Relaxed structures from a DFT study of the reaction O-Ta(NMe2)4* + H2O → O-Ta(NMe2)3(OH)* + HNMe2 (co-reactant's ligand exchange; following O-H* + Ta(NMe2)5 → O-Ta(NMe2)4* + HNMe2; the grafted Ta is bonded to two O of the surface) on amorphous InGaZnO4 with 6.9 OH per nm²

They can include metastable forms and reference structures, such as a clean host or a free molecule. Learned potentials proposed many of the starting structures, and made any amorphous part.

A slab (C8Ga12H37In12N4O55TaZn12), relaxed in r2SCAN+rVV10 with the first 49 atoms held:
141
Lattice="10.829 0 0 0.3179 10.7511 0 0 0 32.5" pbc="T T F"
H 6.159 1.301 6.038
H 9.985 6.903 6
O 6.706 1.677 6.732
H 1.831 8.44 6.737
O 10.09 6.826 6.95
O 8.868 9.608 7.05
H 6.772 5.285 7.134
O 2.513 8.651 7.381
H 3.297 10.146 7.561
Zn 3.717 7.121 7.902
Zn 6.086 3.032 8.03
O 6.423 4.947 7.963
O 2.601 5.678 8.016
In 7.698 0.346 8.124
Zn 0.766 6.134 8.088
Ga 9.493 8.29 8.071
O 3.888 10.652 8.162
O 5.386 7.717 8.442
O 4.489 2.702 9.114
O 0.259 7.92 9.051
O 1.716 3.176 9.243
Zn 1.709 9.127 9.236
Ga 4.83 9.322 9.173
O 7.258 2.042 9.269
In 2.622 1.39 9.402
H 9.552 5.044 9.396
O 10.501 5.272 9.447
O 6.345 10.305 9.376
O 8.415 7.617 9.45
In 3.377 4.463 9.578
In 6.727 6.307 9.645
O 9.246 10.389 9.787
O 0.994 0.127 9.881
O 3.435 8.629 10.243
In 5.629 1.426 10.6
O 8.09 4.944 10.619
O 4.987 5.459 10.582
Ga 10.218 0.599 10.681
O 9.913 2.411 10.734
Zn 8.079 2.971 10.749
In 10.23 7.105 10.838
In 7.68 9.351 10.783
In 0.573 3.853 10.89
O 3.678 0.929 11.12
O 2.184 5.177 11.183
Zn 4.381 7.154 11.381
O 6.287 7.765 11.385
O 6.467 2.804 11.964
Zn 2.419 8.977 11.968
O 0.553 8.515 11.885
O 6.564 0.06 11.978
O 1.537 2.329 12.098
O 10.394 5.541 12.2
Zn 5.666 4.559 12.287
Ga 8.677 4.986 12.429
O 9.966 0.334 12.532
O 8.751 8.316 12.491
Ga 2.891 1.2 12.88
O 3.321 7.331 12.913
Ga 7.088 7.541 13.053
Ga 10.282 9.331 13.117
O 8.914 3.305 13.174
O 7.173 5.716 13.202
In 2.328 5.436 13.259
O 3.036 10.121 13.325
In 10.76 2.177 13.438
In 6.52 1.229 13.614
O 4.29 4.636 13.688
O 4.444 1.68 13.892
Zn 4.087 8.641 14.178
O 6.008 8.358 14.269
O 0.968 4.07 14.417
O 1.612 1.364 14.497
O 1.179 6.644 14.646
Ga 4.755 3.265 14.803
O 10.73 9.567 14.894
O 6.624 2.883 15.01
Ga 8.4 3.399 14.967
O 7.744 10.69 15.033
H 1.672 7.31 15.162
Zn 1.838 10.329 15.238
O 9.706 2.141 15.443
O 9.079 5.07 15.41
H 5.906 5.965 15.373
Ga 10.969 5.352 15.577
Zn 9.201 0.322 15.714
O 2.876 8.733 15.733
Ga 6.923 9.169 15.671
O 8.228 7.904 16.036
In 1.423 2.644 16.131
O 6.212 5.63 16.225
O 3.589 3.2 16.276
Zn 10.112 8.419 16.397
Ga 7.957 6.132 16.493
H 3.415 8.868 16.524
H 3.72 3.96 16.859
H 2.653 5.85 16.896
O 5.65 9.452 16.94
O 1.365 0.729 17.036
O 10.702 6.723 17.019
O 0.626 4.313 17.112
H 5.54 10.39 17.12
O 9.915 10.131 17.406
H 0.581 0.492 17.552
H 8.191 3.538 17.822
H 3.614 7.053 17.759
C 3.096 6.092 17.861
H 3.889 5.362 18.099
H 9.226 10.123 18.075
H 10.006 2.653 18.325
N 8.434 5.591 18.293
H 6.71 4.327 18.381
C 7.797 4.281 18.52
Ta 0.172 5.643 18.656
N 2.099 6.136 18.917
H 6.677 6.647 18.901
H 8.198 7.545 19.08
H 0.562 8.516 19.1
C 7.739 6.558 19.168
H 0.459 1.953 19.322
C 10.426 2.636 19.329
H 8.006 3.93 19.535
N 10.839 3.957 19.752
H 9.679 2.205 20.012
H 3.255 7.531 19.997
C 10.893 8.304 20.048
C 2.748 6.566 20.141
H 9.99 8.931 20.106
H 7.793 6.243 20.212
N 10.554 6.896 20.168
H 3.515 5.843 20.454
H 1.629 3.202 20.878
H 0.73 8.627 20.86
C 0.748 3.847 21.002
H 2.029 6.672 20.95
H 1.089 4.817 21.355
H 9.62 5.607 21.533
C 9.976 6.634 21.467
H 9.133 7.308 21.671
H 0.122 3.402 21.789
H 10.714 6.801 22.269

A slab (C8Ga12H39In12N4O56TaZn12), relaxed in r2SCAN+rVV10 with the first 49 atoms held:
144
Lattice="10.829 0 0 0.3179 10.7511 0 0 0 32.5" pbc="T T F"
H 6.159 1.301 6.038
H 9.985 6.903 6
O 6.706 1.677 6.732
H 1.831 8.44 6.737
O 10.09 6.826 6.95
O 8.868 9.608 7.05
H 6.772 5.285 7.134
O 2.513 8.651 7.381
H 3.297 10.146 7.561
Zn 3.717 7.121 7.902
Zn 6.086 3.032 8.03
O 6.423 4.947 7.963
O 2.601 5.678 8.016
In 7.698 0.346 8.124
Zn 0.766 6.134 8.088
Ga 9.493 8.29 8.071
O 3.888 10.652 8.162
O 5.386 7.717 8.442
O 4.489 2.702 9.114
O 0.259 7.92 9.051
O 1.716 3.176 9.243
Zn 1.709 9.127 9.236
Ga 4.83 9.322 9.173
O 7.258 2.042 9.269
In 2.622 1.39 9.402
H 9.552 5.044 9.396
O 10.501 5.272 9.447
O 6.345 10.305 9.376
O 8.415 7.617 9.45
In 3.377 4.463 9.578
In 6.727 6.307 9.645
O 9.246 10.389 9.787
O 0.994 0.127 9.881
O 3.435 8.629 10.243
In 5.629 1.426 10.6
O 8.09 4.944 10.619
O 4.987 5.459 10.582
Ga 10.218 0.599 10.681
O 9.913 2.411 10.734
Zn 8.079 2.971 10.749
In 10.23 7.105 10.838
In 7.68 9.351 10.783
In 0.573 3.853 10.89
O 3.678 0.929 11.12
O 2.184 5.177 11.183
Zn 4.381 7.154 11.381
O 6.287 7.765 11.385
O 6.467 2.804 11.964
Zn 2.419 8.977 11.968
O 0.543 8.531 11.873
O 6.541 0.056 11.977
O 1.54 2.32 12.235
O 10.412 5.542 12.194
Zn 5.689 4.575 12.25
Ga 8.695 4.983 12.429
O 9.994 0.352 12.542
O 8.743 8.322 12.472
Ga 2.919 1.203 12.865
O 3.276 7.351 12.876
Ga 7.092 7.545 13.06
Ga 10.262 9.344 13.099
O 8.962 3.309 13.164
O 7.186 5.72 13.19
In 2.283 5.46 13.259
O 2.938 10.172 13.359
In 6.468 1.229 13.61
In 10.8 2.151 13.606
O 4.284 4.698 13.607
O 4.398 1.743 13.911
O 5.941 8.391 14.195
Zn 4.045 8.642 14.151
O 1.003 4.086 14.467
O 1.071 6.677 14.597
Ga 4.806 3.375 14.747
O 1.508 1.336 14.871
Ga 8.38 3.393 14.933
O 10.618 9.565 14.892
O 6.615 2.895 14.965
O 7.63 10.697 15.04
H 1.603 7.333 15.105
H 5.767 5.984 15.247
Zn 1.736 10.209 15.261
O 9.026 5.061 15.404
O 9.594 2.111 15.461
Ga 10.913 5.391 15.58
O 2.78 8.553 15.606
Ga 6.837 9.155 15.63
Zn 9.084 0.317 15.718
O 8.121 7.833 15.8
O 6.067 5.592 16.077
In 1.649 2.859 16.263
O 3.771 3.477 16.28
Zn 9.952 8.38 16.321
Ga 7.811 6.105 16.39
H 3.142 8.586 16.498
H 3.987 4.296 16.746
H 2.53 6.031 17.045
O 10.586 6.764 17.029
O 5.637 9.353 16.974
O 0.566 4.42 17.11
H 5.498 10.282 17.176
O 9.64 10.046 17.39
O 1.482 10.283 17.367
H 0.54 10.297 17.632
H 1.576 0.4 17.712
O 2.077 1.804 18.011
H 9.566 2.897 18.038
C 2.93 6.184 18.046
H 7.605 3.759 18.088
H 3.44 7.158 18.066
H 8.948 10.06 18.055
H 3.023 1.87 18.168
H 3.717 5.436 18.246
N 8.207 5.789 18.248
H 6.328 4.849 18.637
H 6.638 7.199 18.641
C 7.404 4.64 18.701
Ta 10.807 5.673 18.669
H 8.284 7.857 18.71
C 7.673 6.983 18.941
H 10.717 1.967 18.997
C 9.93 2.73 19.051
N 1.893 6.121 19.057
H 0.456 8.501 19.301
N 10.469 3.949 19.621
H 9.109 2.331 19.663
H 7.65 4.392 19.739
H 7.686 6.837 20.022
N 10.332 6.864 20.228
C 10.728 8.261 20.208
C 2.484 6.431 20.345
H 2.997 7.402 20.317
H 9.846 8.919 20.255
H 3.233 5.675 20.623
H 1.155 2.931 20.669
C 0.344 3.647 20.858
H 1.728 6.463 21.126
H 0.532 8.515 21.07
H 0.774 4.544 21.302
H 9.287 5.528 21.461
C 9.706 6.533 21.489
H 10.492 3.2 21.596
H 8.9 7.238 21.733
H 10.428 6.587 22.32

A slab (C8Ga12H39In12N4O56TaZn12), relaxed in r2SCAN+rVV10 with the first 49 atoms held:
144
Lattice="10.829 0 0 0.3179 10.7511 0 0 0 32.5" pbc="T T F"
H 6.159 1.301 6.038
H 9.985 6.903 6
O 6.706 1.677 6.732
H 1.831 8.44 6.737
O 10.09 6.826 6.95
O 8.868 9.608 7.05
H 6.772 5.285 7.134
O 2.513 8.651 7.381
H 3.297 10.146 7.561
Zn 3.717 7.121 7.902
Zn 6.086 3.032 8.03
O 6.423 4.947 7.963
O 2.601 5.678 8.016
In 7.698 0.346 8.124
Zn 0.766 6.134 8.088
Ga 9.493 8.29 8.071
O 3.888 10.652 8.162
O 5.386 7.717 8.442
O 4.489 2.702 9.114
O 0.259 7.92 9.051
O 1.716 3.176 9.243
Zn 1.709 9.127 9.236
Ga 4.83 9.322 9.173
O 7.258 2.042 9.269
In 2.622 1.39 9.402
H 9.552 5.044 9.396
O 10.501 5.272 9.447
O 6.345 10.305 9.376
O 8.415 7.617 9.45
In 3.377 4.463 9.578
In 6.727 6.307 9.645
O 9.246 10.389 9.787
O 0.994 0.127 9.881
O 3.435 8.629 10.243
In 5.629 1.426 10.6
O 8.09 4.944 10.619
O 4.987 5.459 10.582
Ga 10.218 0.599 10.681
O 9.913 2.411 10.734
Zn 8.079 2.971 10.749
In 10.23 7.105 10.838
In 7.68 9.351 10.783
In 0.573 3.853 10.89
O 3.678 0.929 11.12
O 2.184 5.177 11.183
Zn 4.381 7.154 11.381
O 6.287 7.765 11.385
O 6.467 2.804 11.964
Zn 2.419 8.977 11.968
O 0.551 8.524 11.88
O 6.562 0.062 11.981
O 1.538 2.338 12.157
O 10.398 5.539 12.197
Zn 5.662 4.556 12.288
Ga 8.68 4.985 12.43
O 9.969 0.34 12.531
O 8.75 8.309 12.477
Ga 2.908 1.226 12.872
O 3.314 7.343 12.911
Ga 7.091 7.535 13.05
Ga 10.259 9.333 13.101
O 8.911 3.311 13.184
O 7.171 5.714 13.194
In 2.324 5.431 13.269
O 3.037 10.141 13.312
In 10.749 2.183 13.488
In 6.511 1.249 13.614
O 4.287 4.648 13.677
O 4.433 1.72 13.88
Zn 4.107 8.615 14.185
O 6.018 8.37 14.256
O 0.979 4.074 14.443
O 1.525 1.318 14.607
O 1.165 6.655 14.638
Ga 4.761 3.307 14.831
O 10.727 9.56 14.87
O 6.615 2.901 15.013
Ga 8.386 3.428 14.981
Zn 1.835 10.226 15.014
O 7.748 10.713 15.024
H 1.669 7.288 15.181
H 5.923 5.982 15.343
O 9.071 5.103 15.4
O 9.67 2.161 15.458
Ga 10.958 5.371 15.594
Zn 9.2 0.338 15.716
O 2.885 8.761 15.729
Ga 6.923 9.195 15.659
O 8.245 7.948 16.009
In 1.466 2.696 16.175
O 3.57 3.267 16.234
O 6.234 5.656 16.196
Zn 10.129 8.444 16.419
Ga 7.963 6.179 16.485
H 3.44 8.986 16.491
H 2.616 5.761 16.875
O 5.594 9.472 16.869
O 10.714 6.756 17.03
O 0.533 4.327 17.127
H 3.804 3.285 17.185
H 5.546 10.389 17.155
O 10.034 10.178 17.378
O 1.612 1.138 17.533
H 0.758 0.735 17.736
H 3.39 7.131 17.689
C 3.052 6.095 17.813
H 7.961 3.693 18.03
H 3.945 5.488 18.002
H 9.439 10.226 18.131
H 9.851 2.724 18.323
N 8.411 5.746 18.315
H 6.577 4.668 18.54
H 2.526 2.243 18.662
C 7.657 4.528 18.666
Ta 10.965 5.641 18.668
H 6.768 7.033 18.798
O 3.101 3.011 18.882
N 2.1 5.998 18.915
H 8.376 7.775 18.937
H 2.494 3.758 19.013
C 7.811 6.854 19.092
H 0.799 8.471 19.114
C 10.15 2.704 19.37
H 0.08 1.92 19.486
H 7.855 4.249 19.706
N 10.694 3.983 19.782
H 9.283 2.417 19.982
H 3.263 7.361 20.028
C 2.78 6.381 20.142
C 0.268 8.312 20.054
H 10.259 9.025 20.097
H 7.818 6.622 20.159
N 10.615 6.946 20.169
H 3.569 5.657 20.389
H 0.948 8.571 20.878
H 2.087 6.435 20.978
H 1.285 3.085 21.062
C 0.486 3.839 21.092
H 0.92 4.775 21.435
H 9.515 5.769 21.514
C 9.979 6.752 21.454
H 9.206 7.512 21.635
H 10.58 3.514 21.841
H 10.708 6.844 22.274

A slab (C8Ga12H39In12N4O56TaZn12), relaxed in r2SCAN+rVV10 with the first 49 atoms held:
144
Lattice="10.829 0 0 0.3179 10.7511 0 0 0 32.5" pbc="T T F"
H 6.159 1.301 6.038
H 9.985 6.903 6
O 6.706 1.677 6.732
H 1.831 8.44 6.737
O 10.09 6.826 6.95
O 8.868 9.608 7.05
H 6.772 5.285 7.134
O 2.513 8.651 7.381
H 3.297 10.146 7.561
Zn 3.717 7.121 7.902
Zn 6.086 3.032 8.03
O 6.423 4.947 7.963
O 2.601 5.678 8.016
In 7.698 0.346 8.124
Zn 0.766 6.134 8.088
Ga 9.493 8.29 8.071
O 3.888 10.652 8.162
O 5.386 7.717 8.442
O 4.489 2.702 9.114
O 0.259 7.92 9.051
O 1.716 3.176 9.243
Zn 1.709 9.127 9.236
Ga 4.83 9.322 9.173
O 7.258 2.042 9.269
In 2.622 1.39 9.402
H 9.552 5.044 9.396
O 10.501 5.272 9.447
O 6.345 10.305 9.376
O 8.415 7.617 9.45
In 3.377 4.463 9.578
In 6.727 6.307 9.645
O 9.246 10.389 9.787
O 0.994 0.127 9.881
O 3.435 8.629 10.243
In 5.629 1.426 10.6
O 8.09 4.944 10.619
O 4.987 5.459 10.582
Ga 10.218 0.599 10.681
O 9.913 2.411 10.734
Zn 8.079 2.971 10.749
In 10.23 7.105 10.838
In 7.68 9.351 10.783
In 0.573 3.853 10.89
O 3.678 0.929 11.12
O 2.184 5.177 11.183
Zn 4.381 7.154 11.381
O 6.287 7.765 11.385
O 6.467 2.804 11.964
Zn 2.419 8.977 11.968
O 0.544 8.524 11.889
O 6.543 0.06 11.971
O 1.541 2.333 12.24
O 10.414 5.543 12.199
Zn 5.69 4.575 12.251
Ga 8.699 4.976 12.43
O 10.001 0.345 12.542
O 8.754 8.322 12.467
Ga 2.921 1.213 12.868
O 3.27 7.345 12.87
Ga 7.111 7.54 13.053
Ga 10.268 9.342 13.125
O 8.959 3.303 13.171
O 7.191 5.715 13.189
In 2.289 5.45 13.264
O 2.935 10.173 13.354
In 6.485 1.245 13.602
In 10.793 2.136 13.601
O 4.287 4.697 13.608
O 4.409 1.746 13.901
Zn 4.072 8.642 14.098
O 5.962 8.405 14.171
O 0.983 4.1 14.477
O 1.137 6.677 14.657
Ga 4.804 3.374 14.754
O 1.525 1.331 14.853
Ga 8.388 3.397 14.945
O 10.656 9.569 14.915
O 6.618 2.909 14.972
O 7.671 10.717 15.004
H 5.755 5.985 15.233
H 1.668 7.302 15.189
Zn 1.788 10.186 15.222
O 9.029 5.073 15.407
O 9.615 2.123 15.472
Ga 10.91 5.411 15.6
Ga 6.867 9.182 15.589
O 2.966 8.604 15.682
Zn 9.11 0.336 15.786
O 8.139 7.851 15.768
O 6.064 5.614 16.069
In 1.615 2.858 16.24
O 3.723 3.455 16.252
Ga 7.808 6.135 16.366
Zn 9.95 8.455 16.414
H 3.593 8.758 16.405
H 3.968 4.204 16.81
O 5.635 9.411 16.916
O 10.581 6.794 17.05
O 0.535 4.425 17.135
H 2.518 5.97 17.087
H 5.524 10.345 17.12
O 1.426 10.238 17.309
O 9.379 10.048 17.434
H 1.375 0.405 17.709
H 1.98 9.573 17.727
H 8.497 9.985 17.814
O 1.867 1.765 17.989
H 9.511 2.874 18.081
H 7.518 3.827 18.107
C 2.906 6.136 18.09
H 3.424 7.105 18.092
N 8.183 5.841 18.235
H 3.681 5.383 18.313
H 6.269 4.97 18.605
H 6.654 7.308 18.566
H 1.451 2.251 18.707
C 7.335 4.727 18.696
Ta 10.764 5.678 18.676
H 8.321 7.909 18.689
C 7.671 7.06 18.901
C 9.744 2.765 19.141
N 1.854 6.101 19.089
H 10.392 1.883 19.239
H 0.36 8.529 19.246
H 8.821 2.533 19.689
N 10.389 3.958 19.657
H 7.549 4.497 19.745
H 7.64 6.92 19.983
N 10.289 6.887 20.222
C 10.689 8.284 20.185
H 9.815 8.945 20.267
C 2.432 6.412 20.382
H 2.957 7.378 20.358
H 3.171 5.652 20.673
H 0.894 2.877 20.894
C 0.152 3.688 20.956
H 0.538 8.535 21.014
H 1.666 6.458 21.152
H 0.654 4.567 21.357
H 9.185 5.596 21.454
C 9.639 6.586 21.478
H 10.22 3.372 21.684
H 8.853 7.32 21.706
H 10.351 6.623 22.319

A slab (C8Ga12H39In12N4O56TaZn12), relaxed in r2SCAN+rVV10 with the first 49 atoms held:
144
Lattice="10.829 0 0 0.3179 10.7511 0 0 0 32.5" pbc="T T F"
H 6.159 1.301 6.038
H 9.985 6.903 6
O 6.706 1.677 6.732
H 1.832 8.44 6.737
O 10.09 6.826 6.95
O 8.868 9.608 7.05
H 6.772 5.285 7.134
O 2.513 8.651 7.381
H 3.297 10.146 7.561
Zn 3.717 7.121 7.902
Zn 6.086 3.032 8.03
O 6.423 4.947 7.963
O 2.601 5.678 8.016
In 7.698 0.346 8.124
Zn 0.766 6.134 8.088
Ga 9.493 8.29 8.071
O 3.888 10.652 8.162
O 5.386 7.717 8.442
O 4.489 2.702 9.114
O 0.259 7.92 9.051
O 1.716 3.176 9.243
Zn 1.709 9.127 9.236
Ga 4.83 9.322 9.173
O 7.258 2.042 9.269
In 2.622 1.39 9.402
H 9.552 5.044 9.396
O 10.501 5.272 9.447
O 6.345 10.305 9.376
O 8.415 7.617 9.45
In 3.377 4.463 9.578
In 6.727 6.307 9.645
O 9.246 10.39 9.787
O 0.994 0.127 9.881
O 3.435 8.628 10.243
In 5.629 1.426 10.6
O 8.09 4.944 10.619
O 4.987 5.459 10.582
Ga 10.218 0.599 10.681
O 9.913 2.411 10.734
Zn 8.079 2.971 10.749
In 10.23 7.105 10.838
In 7.68 9.351 10.783
In 0.573 3.853 10.89
O 3.678 0.929 11.12
O 2.184 5.177 11.183
Zn 4.381 7.154 11.381
O 6.286 7.765 11.385
O 6.467 2.804 11.964
Zn 2.419 8.978 11.968
O 0.544 8.529 11.875
O 6.541 0.056 11.977
O 1.539 2.322 12.241
Zn 5.695 4.577 12.244
O 10.415 5.544 12.196
Ga 8.698 4.984 12.427
O 9.996 0.351 12.544
O 8.743 8.323 12.473
Ga 2.919 1.201 12.863
O 3.272 7.35 12.876
Ga 7.092 7.546 13.061
Ga 10.263 9.343 13.1
O 8.966 3.312 13.163
O 7.19 5.721 13.191
In 2.282 5.459 13.26
O 2.936 10.171 13.36
In 6.465 1.229 13.611
In 10.801 2.146 13.611
O 4.285 4.703 13.59
O 4.398 1.748 13.902
O 5.935 8.388 14.194
Zn 4.04 8.641 14.152
O 1 4.085 14.477
O 1.075 6.67 14.619
Ga 4.805 3.384 14.734
O 1.513 1.33 14.877
Ga 8.378 3.391 14.928
O 10.621 9.561 14.895
O 6.612 2.9 14.959
O 7.625 10.695 15.038
H 1.605 7.326 15.127
H 5.749 5.99 15.252
Zn 1.739 10.209 15.277
O 9.023 5.057 15.413
O 9.586 2.104 15.456
Ga 10.909 5.381 15.589
O 2.786 8.56 15.622
Ga 6.828 9.156 15.629
Zn 9.079 0.311 15.717
O 8.117 7.832 15.787
O 6.057 5.592 16.076
O 3.745 3.501 16.236
In 1.661 2.855 16.259
Zn 9.947 8.369 16.313
Ga 7.8 6.107 16.38
H 3.171 8.603 16.504
H 4.005 4.257 16.777
O 10.582 6.761 17.049
O 5.63 9.333 16.975
O 0.533 4.398 17.126
H 2.502 6.016 17.072
H 5.46 10.256 17.188
O 9.621 10.033 17.387
O 1.46 10.291 17.39
H 0.51 10.272 17.626
H 1.493 0.423 17.756
O 2.039 1.827 18.016
H 9.506 2.886 18.022
H 8.916 10.043 18.039
H 7.508 3.814 18.133
C 2.896 6.161 18.076
H 3.378 7.149 18.114
N 8.188 5.823 18.247
H 3.699 5.43 18.264
H 6.672 7.306 18.578
C 7.342 4.715 18.725
H 6.276 4.964 18.655
Ta 10.77 5.645 18.67
H 8.344 7.894 18.673
H 1.714 2.342 18.759
C 7.69 7.052 18.905
H 10.472 1.88 19.093
C 9.774 2.73 19.066
N 1.859 6.054 19.084
H 0.518 8.444 19.342
H 8.878 2.43 19.627
N 10.385 3.917 19.632
H 7.575 4.483 19.77
H 7.671 6.926 19.988
N 10.311 6.838 20.238
C 10.763 8.219 20.237
H 9.906 8.909 20.269
C 2.445 6.324 20.383
H 2.954 7.298 20.389
H 3.197 5.563 20.635
H 0.867 2.81 20.87
C 0.122 3.618 20.935
H 0.558 8.442 21.114
H 1.687 6.328 21.162
H 0.612 4.489 21.367
H 9.16 5.553 21.433
C 9.635 6.532 21.479
H 10.176 3.282 21.639
H 8.864 7.28 21.709
H 10.337 6.539 22.329

A slab (C6Ga12H32In12N3O56TaZn12), relaxed in r2SCAN+rVV10 with the first 49 atoms held:
134
Lattice="10.829 0 0 0.3179 10.7511 0 0 0 32.5" pbc="T T F"
H 6.159 1.301 6.038
H 9.985 6.903 6
O 6.706 1.677 6.732
H 1.831 8.44 6.737
O 10.09 6.826 6.95
O 8.868 9.608 7.05
H 6.772 5.285 7.134
O 2.513 8.651 7.381
H 3.297 10.146 7.561
Zn 3.717 7.121 7.902
Zn 6.086 3.032 8.03
O 6.423 4.947 7.963
O 2.601 5.678 8.016
In 7.698 0.346 8.124
Zn 0.766 6.134 8.088
Ga 9.493 8.29 8.071
O 3.888 10.652 8.162
O 5.386 7.717 8.442
O 4.489 2.702 9.114
O 0.259 7.92 9.051
O 1.716 3.176 9.243
Zn 1.709 9.127 9.236
Ga 4.83 9.322 9.173
O 7.258 2.042 9.269
In 2.622 1.39 9.402
H 9.552 5.044 9.396
O 10.501 5.272 9.447
O 6.345 10.305 9.376
O 8.415 7.617 9.45
In 3.377 4.463 9.578
In 6.727 6.307 9.645
O 9.246 10.389 9.787
O 0.994 0.127 9.881
O 3.435 8.629 10.243
In 5.629 1.426 10.6
O 8.09 4.944 10.619
O 4.987 5.459 10.582
Ga 10.218 0.599 10.681
O 9.913 2.411 10.734
Zn 8.079 2.971 10.749
In 10.23 7.105 10.838
In 7.68 9.351 10.783
In 0.573 3.853 10.89
O 3.678 0.929 11.12
O 2.184 5.177 11.183
Zn 4.381 7.154 11.381
O 6.287 7.765 11.385
O 6.467 2.804 11.964
Zn 2.419 8.977 11.968
O 0.541 8.543 11.866
O 6.541 0.054 11.991
O 1.536 2.306 12.225
O 10.404 5.55 12.193
Zn 5.67 4.56 12.285
Ga 8.683 4.999 12.426
O 9.978 0.359 12.537
O 8.733 8.309 12.479
Ga 2.933 1.218 12.841
O 3.316 7.366 12.908
Ga 7.073 7.531 13.055
Ga 10.235 9.347 13.084
O 8.908 3.329 13.163
O 7.159 5.711 13.178
In 2.304 5.444 13.268
O 2.975 10.171 13.331
In 6.511 1.243 13.628
In 10.764 2.207 13.576
O 4.266 4.652 13.65
O 4.407 1.701 13.901
Zn 4.096 8.622 14.207
O 6.011 8.333 14.292
O 0.961 4.097 14.411
O 1.146 6.711 14.594
Ga 4.728 3.309 14.798
O 1.437 1.31 14.862
Ga 8.34 3.5 14.947
O 10.656 9.561 14.855
O 6.581 2.926 14.971
Zn 1.751 10.18 14.975
O 7.711 10.69 15.053
H 1.658 7.318 15.164
O 9.041 5.184 15.337
O 9.586 2.211 15.437
Ga 10.931 5.445 15.529
H 5.939 6.047 15.516
Zn 9.16 0.391 15.717
O 2.817 8.716 15.703
Ga 6.87 9.187 15.718
In 1.443 2.771 16.314
O 3.615 3.299 16.29
O 6.271 5.622 16.316
O 8.15 7.98 16.274
Zn 10.067 8.533 16.463
H 3.352 8.915 16.486
Ga 8.01 6.152 16.621
O 5.431 9.544 16.776
H 3.838 3.992 16.927
O 0.622 4.519 17.043
O 10.593 6.825 17.002
H 5.414 10.459 17.072
O 10.14 10.292 17.343
H 9.157 3.416 17.453
H 7.391 3.568 17.752
H 0.641 1.053 18.035
O 1.123 1.884 18.137
C 8.396 3.825 18.119
H 3.866 5.473 18.233
H 9.65 10.398 18.161
N 8.567 5.288 18.274
H 3.32 7.801 18.344
Ta 10.966 5.74 18.636
H 1.724 8.322 18.924
H 9.054 8.369 18.873
H 2.751 4.268 18.97
C 3.126 5.291 19.035
N 2.043 6.244 18.964
H 8.535 3.341 19.09
C 2.53 7.603 19.082
H 0.408 3.224 19.179
H 6.654 5.305 19.208
C 7.665 5.697 19.371
H 7.596 6.781 19.437
O 0.212 4.102 19.586
C 9.533 8.307 19.853
H 3.676 5.382 19.983
N 10.327 7.112 19.963
H 10.151 9.208 20.002
H 2.969 7.787 20.074
H 8.037 5.316 20.327
H 8.739 8.339 20.612
C 10.834 6.956 21.32
H 0.607 6.052 21.412
H 0.628 7.814 21.608
H 10.006 6.886 22.038
